Relaxed structures from a DFT study of Ti on Ga's site at the threading screw (c-type) dislocation in GaN (P63mc)

They can include metastable forms and reference structures, such as a clean host or a free molecule. Learned potentials proposed many of the starting structures, and made any amorphous part.

The defect in the dipole's cell (Ga335N336Ti, net moment 1 μB), relaxed in r2SCAN:
672
Lattice="17.5781 -19.2567 2.5678 20.6375 19.2567 -2.5087 0 0 10.3674" pbc="T T T"
N 15.378 13.302 -1.41
N 16.965 10.534 -1.346
N 23.313 10.563 -1.295
N 24.897 13.331 -1.29
N 20.14 10.55 -1.243
N 18.55 13.309 -1.203
N 21.724 13.323 -1.166
N 20.121 16.083 -0.967
N 23.296 16.094 -1
Ga 13.748 8.699 -0.922
Ga 26.514 8.738 -0.863
Ga 15.345 11.454 -0.812
Ga 15.341 5.95 -0.658
Ga 16.938 8.703 -0.685
Ga 23.325 8.73 -0.651
Ga 24.923 11.481 -0.724
Ga 24.91 5.991 -0.641
Ga 20.132 8.717 -0.592
Ga 18.536 11.457 -0.626
Ga 21.73 11.471 -0.596
Ga 16.936 14.206 -0.595
Ga 18.535 5.964 -0.502
Ga 21.724 5.98 -0.494
Ga 20.129 14.213 -0.473
Ga 23.322 14.224 -0.514
N 4.256 3.242 -0.261
Ga 16.947 3.213 -0.321
Ga 20.132 3.225 -0.264
Ga 23.304 3.243 -0.316
Ga 18.52 16.958 -0.271
Ga 21.707 16.966 -0.241
Ga 12.197 0.461 0.021
Ga 15.382 0.466 -0.004
Ga 18.562 0.47 0.013
Ga 21.73 0.482 0.029
Ga 24.871 0.512 0.016
N 32.83 3.245 -0.025
N 7.499 3.231 0.053
N 9.265 0.388 0.232
Ga 2.64 2.289 0.218
Ga 17.005 -2.285 0.328
Ga 5.832 2.287 0.345
Ga 34.462 2.264 0.346
Ga 23.377 -2.266 0.391
N 28.245 -3.167 0.479
Ga 13.824 -2.284 0.484
N 9.054 5.951 0.497
N 31.203 5.969 0.508
Ga 26.556 -2.241 0.62
Ga 31.17 2.498 0.669
N 10.62 8.705 0.69
Ga 24.977 -5.019 0.784
N 8.949 -3.147 0.778
N 10.74 3.214 0.805
Ga 32.879 5.055 0.843
N 29.651 8.74 0.762
N 7.432 -5.926 0.925
Ga 12.244 -5.024 0.912
Ga 10.635 -2.244 0.939
Ga 9.052 2.384 0.868
N 29.37 3.335 0.906
Ga 7.396 5.032 0.867
N 12.22 5.945 0.969
N 28.015 6.024 0.983
N 13.791 8.697 1.033
Ga 26.568 -7.783 1.076
N 31.368 -3.157 1.115
Ga 8.986 7.779 1.145
N 26.466 8.755 1.092
N 15.39 11.44 1.141
Ga 10.651 -7.771 1.151
Ga 28.15 -4.999 1.179
N 24.893 11.505 1.231
N 5.816 -3.164 1.313
N 15.368 5.92 1.299
N 24.883 5.966 1.313
N 16.961 8.686 1.268
N 23.305 8.726 1.302
N 18.554 11.459 1.327
Ga 29.739 -7.789 1.436
Ga 9.065 -4.985 1.367
N 13.797 3.137 1.439
N 26.423 3.185 1.402
Ga 10.582 5.024 1.387
Ga 29.655 5.131 1.432
N 20.134 8.705 1.361
N 21.724 11.481 1.357
N 16.982 14.214 1.357
N 23.31 14.256 1.441
Ga 7.478 -7.769 1.511
N 34.525 -3.175 1.487
Ga 29.731 -2.188 1.523
N 18.545 5.933 1.453
N 21.719 5.95 1.46
Ga 12.162 7.786 1.532
N 20.141 14.235 1.48
N 16.965 3.165 1.636
N 23.301 3.188 1.641
Ga 28.092 7.847 1.585
Ga 13.755 10.536 1.637
Ga 31.325 -5.03 1.66
N 7.164 -0.373 1.658
N 28.224 0.386 1.746
N 20.139 3.18 1.692
Ga 26.515 10.584 1.733
N 18.559 16.994 1.682
N 21.721 17.003 1.713
Ga 5.878 -5.03 1.787
N 1.028 -0.409 1.835
N 4.168 -0.391 1.796
N 32.866 -0.369 1.792
Ga 15.344 7.782 1.837
Ga 15.37 13.255 1.82
Ga 7.399 -2.254 1.887
N 36.071 -0.41 1.883
Ga 13.748 5.027 1.867
Ga 26.504 5.07 1.866
Ga 24.919 7.821 1.874
Ga 16.949 10.526 1.885
Ga 23.33 10.565 1.935
Ga 24.928 13.325 1.939
N 12.249 0.289 1.976
N 15.41 0.394 1.952
N 18.583 0.418 1.969
N 21.765 0.426 1.986
N 24.962 0.419 1.979
Ga 28.046 2.32 1.951
Ga 18.54 7.791 2
Ga 21.732 7.807 2.014
Ga 20.139 10.545 1.987
Ga 18.549 13.28 2.025
Ga 32.905 -2.29 2.098
N 29.529 -0.252 2.06
Ga 12.228 2.218 2.053
Ga 16.944 5.041 2.101
Ga 23.322 5.064 2.11
Ga 21.735 13.303 2.063
N 18.62 -16.02 2.234
Ga 4.252 -2.279 2.181
N 2.628 2.352 2.174
Ga 20.136 5.052 2.175
Ga 23.326 16.059 2.228
N 15.409 -16.027 2.281
N 17.014 -2.338 2.282
N 20.205 -2.327 2.268
Ga 8.806 0.342 2.305
Ga 15.375 2.287 2.321
Ga 24.899 2.319 2.323
N 5.81 2.38 2.294
N 34.464 2.353 2.3
Ga 20.135 16.041 2.261
N 13.836 -2.362 2.436
N 23.408 -2.323 2.35
Ga 18.553 2.299 2.406
Ga 21.731 2.309 2.415
N 17.005 -13.287 2.491
N 20.217 -13.283 2.501
N 18.613 -5.071 2.487
N 21.811 -5.064 2.536
N 13.796 -13.277 2.642
N 18.611 -10.548 2.601
N 17.012 -7.812 2.63
N 20.214 -7.807 2.615
N 15.418 -5.081 2.587
N 26.641 -2.341 2.598
Ga 34.485 0.45 2.631
Ga 2.605 0.463 2.575
Ga 5.72 0.474 2.577
Ga 37.66 0.454 2.64
Ga 31.363 0.577 2.594
N 31.254 2.464 2.629
N 23.429 -13.288 2.684
N 15.406 -10.549 2.682
N 21.818 -10.545 2.679
N 25.009 -5.051 2.739
Ga 17.001 -0.455 2.705
Ga 20.175 -0.447 2.712
Ga 23.36 -0.435 2.745
Ga 17.024 -16.974 2.779
N 13.812 -7.816 2.799
N 23.414 -7.8 2.753
Ga 13.843 -0.46 2.755
Ga 26.56 -0.432 2.767
N 8.967 2.269 2.824
N 7.425 5.06 2.82
N 32.854 5.11 2.794
N 12.198 -10.536 2.92
N 25.018 -10.55 2.911
N 12.233 -5.091 2.864
N 10.68 -2.422 2.899
Ga 18.611 -14.22 3.046
N 26.603 -7.797 3.031
Ga 18.613 -3.203 2.982
Ga 21.799 -3.192 3.02
Ga 4.208 3.213 2.965
Ga 15.42 -14.227 3.108
Ga 21.797 -14.219 3.138
N 10.61 -7.769 3.108
N 28.202 -5.06 3.138
Ga 15.442 -3.211 3.07
Ga 10.717 -0.536 3.106
N 9.032 7.767 3.102
Ga 17.018 -11.471 3.231
Ga 20.204 -11.465 3.233
Ga 17.027 -5.962 3.205
Ga 20.208 -5.953 3.183
Ga 24.996 -3.169 3.193
Ga 32.917 3.226 3.181
Ga 15.432 -8.719 3.342
Ga 18.615 -8.713 3.254
Ga 21.798 -8.707 3.32
Ga 23.39 -5.943 3.311
N 9.012 -4.99 3.328
Ga 7.381 3.18 3.265
N 10.628 4.97 3.349
Ga 13.833 -11.462 3.388
Ga 23.386 -11.467 3.397
N 29.785 -7.798 3.393
Ga 13.854 -5.975 3.387
Ga 12.303 -3.241 3.367
N 29.628 5.087 3.373
Ga 24.975 -8.711 3.534
N 7.432 -7.75 3.468
N 29.926 -2.465 3.468
N 12.204 7.751 3.49
N 28.061 7.817 3.541
Ga 12.24 -8.703 3.578
Ga 26.558 -5.951 3.6
N 31.416 -5.086 3.61
N 13.79 10.525 3.593
Ga 10.649 -11.457 3.701
Ga 10.657 -5.932 3.733
N 5.846 -4.978 3.745
Ga 28.192 -3.23 3.699
Ga 8.98 5.925 3.722
Ga 31.307 5.965 3.742
N 26.485 10.574 3.688
N 7.433 -2.171 3.846
N 13.795 4.984 3.825
N 26.462 5.054 3.822
N 15.376 7.762 3.792
N 24.894 7.808 3.828
N 16.967 10.53 3.838
N 15.383 13.292 3.773
Ga 9.064 -8.686 3.918
Ga 28.15 -8.713 3.862
N 27.953 2.273 3.887
Ga 29.613 3.256 3.942
Ga 10.572 8.698 3.917
N 20.144 10.545 3.94
N 23.314 10.563 3.889
N 24.898 13.332 3.894
Ga 29.75 -5.968 4.019
Ga 9.082 -3.164 3.982
N 33.004 -2.284 4.044
N 12.242 2.175 3.998
Ga 10.566 3.137 3.998
N 18.552 7.777 3.953
N 21.725 7.793 3.966
Ga 29.705 8.728 3.99
N 18.561 13.295 3.978
N 21.728 13.321 4.017
N 4.26 -2.232 4.136
Ga 29.737 -0.673 4.104
N 16.965 5.011 4.056
N 20.137 5.027 4.128
N 23.303 5.041 4.064
Ga 7.479 -5.926 4.153
Ga 12.153 5.931 4.196
Ga 28.095 6.001 4.225
N 20.13 16.077 4.216
N 23.3 16.093 4.184
N 15.38 2.246 4.274
N 24.867 2.288 4.275
Ga 13.749 8.697 4.262
Ga 26.514 8.742 4.324
Ga 31.396 -3.301 4.363
N 18.554 2.264 4.36
N 21.721 2.275 4.368
Ga 15.346 11.447 4.372
Ga 5.899 -3.174 4.538
N 2.655 0.503 4.527
N 5.855 0.537 4.51
Ga 15.341 5.948 4.526
Ga 24.915 5.994 4.541
Ga 16.939 8.7 4.499
Ga 23.325 8.73 4.533
Ga 24.923 11.482 4.461
N 31.357 0.397 4.575
N 34.526 0.492 4.581
N 37.69 0.494 4.593
Ga 26.488 3.267 4.633
Ga 20.134 8.714 4.592
Ga 18.541 11.449 4.558
Ga 21.731 11.469 4.588
Ga 16.95 14.181 4.59
N 17.019 -16.915 4.734
Ga 34.54 -3.244 4.706
N 13.776 -0.51 4.711
N 16.975 -0.492 4.659
N 20.154 -0.483 4.666
N 23.31 -0.479 4.697
N 26.398 -0.48 4.722
Ga 13.741 3.199 4.662
Ga 18.537 5.963 4.682
Ga 21.727 5.979 4.69
Ga 20.133 14.208 4.71
Ga 23.324 14.223 4.671
N 18.599 -3.227 4.937
Ga 7.51 -0.403 4.898
Ga 28.002 0.518 4.946
N 4.259 3.243 4.922
Ga 16.948 3.213 4.863
Ga 20.135 3.225 4.921
Ga 23.312 3.246 4.87
Ga 18.53 16.951 4.911
Ga 21.712 16.964 4.943
N 18.61 -14.172 5.001
N 15.393 -3.233 5.026
N 21.803 -3.223 4.976
Ga 32.952 -0.538 5.001
Ga 4.264 -0.448 5.03
N 15.41 -14.174 5.064
N 21.806 -14.165 5.091
N 20.212 -5.964 5.137
Ga 1.067 -0.461 5.064
Ga 36.103 -0.473 5.111
N 10.466 -0.406 5.086
N 32.87 3.236 5.119
N 17.009 -11.439 5.185
N 20.212 -11.436 5.186
N 18.612 -8.702 5.208
N 17.006 -5.966 5.159
N 25.013 -3.218 5.153
Ga 12.198 0.461 5.205
Ga 15.382 0.466 5.18
Ga 18.563 0.47 5.197
Ga 21.731 0.482 5.213
Ga 24.874 0.513 5.197
N 7.501 3.231 5.236
N 13.809 -11.433 5.343
N 15.407 -8.702 5.297
N 21.816 -8.703 5.274
N 13.797 -5.962 5.343
N 23.419 -5.963 5.267
N 12.168 -3.206 5.33
N 23.413 -11.448 5.351
N 9.266 0.389 5.416
Ga 2.644 2.289 5.402
Ga 15.434 -16.057 5.504
Ga 18.612 -16.049 5.462
N 12.2 -8.698 5.534
N 25.016 -8.718 5.49
Ga 17.006 -2.285 5.511
Ga 20.192 -2.279 5.496
Ga 5.834 2.287 5.529
Ga 34.493 2.266 5.531
N 26.617 -5.96 5.559
Ga 23.378 -2.265 5.575
Ga 17.018 -13.3 5.72
Ga 20.199 -13.295 5.73
N 10.608 -11.452 5.659
N 10.592 -5.933 5.692
Ga 18.611 -5.035 5.717
N 28.239 -3.179 5.659
Ga 13.825 -2.284 5.668
Ga 31.36 2.167 5.68
N 9.054 5.95 5.681
N 31.24 5.962 5.698
Ga 18.611 -10.544 5.831
N 28.198 -8.728 5.82
Ga 20.205 -7.787 5.845
Ga 15.427 -5.038 5.817
Ga 21.797 -5.03 5.765
Ga 26.555 -2.239 5.804
Ga 13.843 -13.292 5.876
Ga 23.38 -13.301 5.91
Ga 15.429 -10.543 5.913
Ga 21.795 -10.542 5.908
N 9.02 -8.694 5.874
Ga 17.021 -7.79 5.861
N 29.666 3.172 5.898
N 10.62 8.703 5.874
N 29.661 8.728 5.946
Ga 13.835 -7.789 6.03
Ga 23.39 -7.786 5.982
N 29.791 -5.957 5.976
Ga 24.977 -5.019 5.967
N 8.949 -3.145 5.961
N 10.741 3.214 5.989
Ga 32.885 5.008 6.027
Ga 24.98 -10.554 6.139
Ga 12.243 -10.538 6.147
N 7.432 -5.923 6.109
Ga 12.245 -5.022 6.096
Ga 10.635 -2.243 6.123
Ga 9.053 2.385 6.052
Ga 7.396 5.032 6.05
N 12.221 5.944 6.153
N 28.08 5.954 6.173
N 13.792 8.695 6.217
Ga 10.652 -7.767 6.336
Ga 26.566 -7.786 6.259
N 31.385 -3.175 6.296
Ga 8.986 7.778 6.328
N 26.489 8.729 6.278
N 15.391 11.436 6.325
Ga 28.146 -5.013 6.362
N 24.901 11.496 6.416
N 5.817 -3.164 6.497
Ga 29.731 4.99 6.549
N 15.37 5.919 6.483
N 24.907 5.953 6.497
N 16.963 8.684 6.453
N 20.139 8.702 6.545
N 23.314 8.72 6.486
N 18.557 11.455 6.511
N 21.727 11.478 6.541
N 16.986 14.204 6.543
Ga 29.739 -7.793 6.62
Ga 9.065 -4.983 6.552
N 13.799 3.136 6.623
N 26.52 3.174 6.585
Ga 10.583 5.024 6.571
N 18.549 5.932 6.637
N 21.729 5.946 6.644
N 23.312 14.252 6.625
Ga 7.478 -7.766 6.695
N 34.557 -3.214 6.661
Ga 29.714 -2.248 6.693
Ga 12.163 7.786 6.716
N 20.142 14.233 6.664
Ga 31.329 -5.044 6.845
N 7.167 -0.372 6.843
N 16.969 3.165 6.82
N 23.333 3.185 6.825
Ga 28.12 7.802 6.762
Ga 13.756 10.534 6.821
N 28.183 0.365 6.918
N 20.15 3.179 6.876
Ga 26.524 10.567 6.915
N 18.554 16.989 6.866
N 21.719 17.002 6.897
Ga 5.878 -5.029 6.971
N 32.989 -0.477 6.953
N 1.039 -0.411 7.018
N 4.173 -0.391 6.98
Ga 15.345 7.781 7.021
Ga 15.37 13.253 7.005
Ga 7.4 -2.253 7.071
N 36.099 -0.419 7.069
N 15.411 0.394 7.135
Ga 28.177 2.307 7.097
Ga 13.749 5.026 7.051
Ga 26.533 5.056 7.051
Ga 24.93 7.811 7.057
Ga 16.95 10.524 7.069
Ga 23.334 10.56 7.118
Ga 24.931 13.32 7.122
N 29.469 -0.26 7.226
N 12.25 0.288 7.16
N 18.584 0.418 7.152
N 21.767 0.426 7.169
N 24.962 0.416 7.159
Ga 12.229 2.218 7.237
Ga 18.542 7.789 7.184
Ga 21.737 7.804 7.197
Ga 20.142 10.542 7.171
Ga 18.55 13.277 7.211
Ga 21.737 13.301 7.247
Ga 32.949 -2.356 7.29
Ga 16.946 5.041 7.285
Ga 23.335 5.061 7.294
N 18.628 -16.019 7.416
Ga 4.254 -2.279 7.365
N 2.635 2.352 7.358
Ga 20.141 5.051 7.359
Ga 20.133 16.041 7.444
Ga 23.326 16.058 7.411
N 15.428 -16.023 7.459
N 17.015 -2.337 7.466
N 20.205 -2.326 7.452
N 23.406 -2.322 7.534
Ga 8.808 0.343 7.489
Ga 15.378 2.287 7.504
Ga 24.943 2.315 7.497
N 34.507 2.342 7.489
N 5.813 2.38 7.478
N 13.836 -2.362 7.62
N 31.543 2.136 7.587
Ga 18.559 2.299 7.589
Ga 21.747 2.309 7.597
N 17.01 -13.286 7.674
N 20.219 -13.282 7.684
N 18.612 -5.071 7.671
N 21.81 -5.063 7.719
Ti 31.342 0.365 7.689
N 13.799 -13.288 7.833
N 18.611 -10.547 7.785
N 17.011 -7.813 7.814
N 20.213 -7.806 7.799
N 15.418 -5.081 7.771
N 26.635 -2.342 7.782
Ga 34.508 0.438 7.815
Ga 2.611 0.463 7.759
Ga 5.723 0.475 7.761
Ga 37.673 0.453 7.824
N 23.43 -13.288 7.868
N 15.406 -10.551 7.867
N 21.818 -10.545 7.862
N 23.413 -7.801 7.936
N 25.006 -5.053 7.922
Ga 13.844 -0.461 7.938
Ga 17.002 -0.454 7.889
Ga 20.176 -0.446 7.896
Ga 23.36 -0.432 7.929
Ga 17.036 -16.973 7.962
N 13.813 -7.817 7.983
N 12.233 -5.092 8.048
Ga 26.55 -0.432 7.955
N 8.968 2.27 8.008
N 7.425 5.061 8.004
N 32.839 5.054 7.986
N 25.017 -10.552 8.095
N 12.2 -10.539 8.104
N 10.68 -2.423 8.083
Ga 4.212 3.214 8.149
Ga 18.614 -14.22 8.231
N 26.6 -7.804 8.215
Ga 18.613 -3.202 8.166
Ga 21.798 -3.191 8.204
Ga 15.428 -14.227 8.294
Ga 21.798 -14.219 8.322
N 10.611 -7.772 8.293
N 28.192 -5.077 8.32
Ga 15.442 -3.212 8.254
Ga 10.717 -0.536 8.291
N 9.033 7.768 8.286
Ga 17.02 -11.471 8.415
Ga 20.205 -11.465 8.417
Ga 18.615 -8.713 8.438
Ga 17.027 -5.962 8.389
Ga 20.207 -5.953 8.367
Ga 24.992 -3.171 8.376
Ga 7.382 3.18 8.449
Ga 32.908 3.165 8.374
Ga 15.432 -8.721 8.527
Ga 21.797 -8.707 8.504
Ga 23.388 -5.944 8.494
N 9.012 -4.992 8.512
N 10.628 4.971 8.533
N 29.604 5.006 8.521
Ga 13.831 -11.471 8.572
Ga 23.386 -11.468 8.58
N 29.784 -7.803 8.576
Ga 13.853 -5.976 8.571
Ga 12.303 -3.242 8.551
N 29.902 -2.515 8.62
Ga 24.973 -8.714 8.718
N 7.436 -7.756 8.652
N 12.204 7.752 8.674
N 28.062 7.803 8.718
Ga 12.24 -8.707 8.762
Ga 26.55 -5.959 8.787
N 31.414 -5.097 8.794
N 13.79 10.529 8.777
Ga 10.656 -11.473 8.891
Ga 10.657 -5.935 8.917
N 5.848 -4.981 8.928
Ga 28.171 -3.251 8.885
Ga 8.981 5.926 8.905
Ga 31.272 5.92 8.91
N 26.486 10.569 8.869
Ga 28.149 -8.716 9.046
N 7.432 -2.172 9.03
N 13.795 4.985 9.009
N 26.453 5.039 9.008
N 15.375 7.763 8.976
N 24.893 7.804 9.011
Ga 9.066 -8.696 9.101
N 27.923 2.232 9.061
N 18.551 7.779 9.137
N 21.723 7.795 9.15
Ga 10.573 8.7 9.101
Ga 29.747 -5.973 9.203
Ga 9.081 -3.166 9.166
N 33.004 -2.316 9.24
N 12.242 2.175 9.182
Ga 10.566 3.137 9.181
N 16.964 5.011 9.239
N 23.299 5.039 9.247
Ga 29.702 8.719 9.172
Ga 7.48 -5.93 9.337
N 4.259 -2.232 9.32
Ga 29.692 -0.738 9.286
Ga 29.501 3.258 9.349
N 20.135 5.027 9.312
N 24.848 2.276 9.446
Ga 12.153 5.932 9.38
Ga 28.087 5.99 9.395
Ga 31.384 -3.308 9.545
N 15.38 2.246 9.458
N 18.552 2.264 9.543
N 21.715 2.273 9.549
N 31.318 0.27 9.579
Ga 5.899 -3.175 9.722
N 2.65 0.503 9.712
N 5.853 0.536 9.694
N 16.974 -0.492 9.843
N 20.153 -0.484 9.85
N 34.495 0.482 9.775
N 37.679 0.492 9.779
Ga 13.74 3.199 9.845
Ga 26.461 3.251 9.815
N 17.036 -16.917 9.918
Ga 34.538 -3.251 9.898
N 13.775 -0.51 9.894
N 23.308 -0.481 9.882
N 26.398 -0.482 9.914
N 18.598 -3.228 10.121
Ga 7.508 -0.404 10.082
N 15.412 -14.178 10.25
N 18.611 -14.171 10.185
N 15.392 -3.234 10.21
N 21.802 -3.224 10.16
Ga 1.06 -0.461 10.247
Ga 32.902 -0.525 10.183
Ga 4.261 -0.449 10.214
Ga 28.007 0.505 10.151
N 21.807 -14.164 10.275
N 17.005 -5.969 10.343
N 20.212 -5.964 10.321
N 25.012 -3.219 10.337
Ga 36.087 -0.475 10.292
N 10.465 -0.407 10.27
N 17.008 -11.44 10.369
N 20.211 -11.436 10.37
N 18.611 -8.703 10.391
N 13.801 -11.449 10.526
N 23.413 -11.447 10.535
N 15.404 -8.708 10.481
N 21.816 -8.703 10.458
N 13.795 -5.966 10.528
N 23.418 -5.963 10.451
N 12.167 -3.208 10.514
Ga 18.619 -16.048 10.646
Ga 15.45 -16.061 10.69
N 12.197 -8.709 10.719
N 25.017 -8.716 10.674
N 26.619 -5.956 10.746
Ga 20.191 -2.28 10.679
N 10.603 -11.481 10.848
Ga 17.017 -13.301 10.904
Ga 20.199 -13.294 10.914
N 10.592 -5.937 10.876
Ga 18.609 -5.036 10.901
Ga 21.796 -5.03 10.949
Ga 18.609 -10.544 11.015
N 28.198 -8.727 11.004
Ga 17.018 -7.793 11.044
Ga 20.205 -7.788 11.029
Ga 15.425 -5.04 11.001
Ga 13.828 -13.313 11.051
Ga 23.381 -13.301 11.094
Ga 15.423 -10.551 11.095
Ga 21.795 -10.542 11.092
N 9.021 -8.702 11.057
Ga 13.832 -7.795 11.213
Ga 23.39 -7.786 11.166
N 29.79 -5.953 11.16
Ga 12.236 -10.554 11.33
Ga 24.98 -10.553 11.323
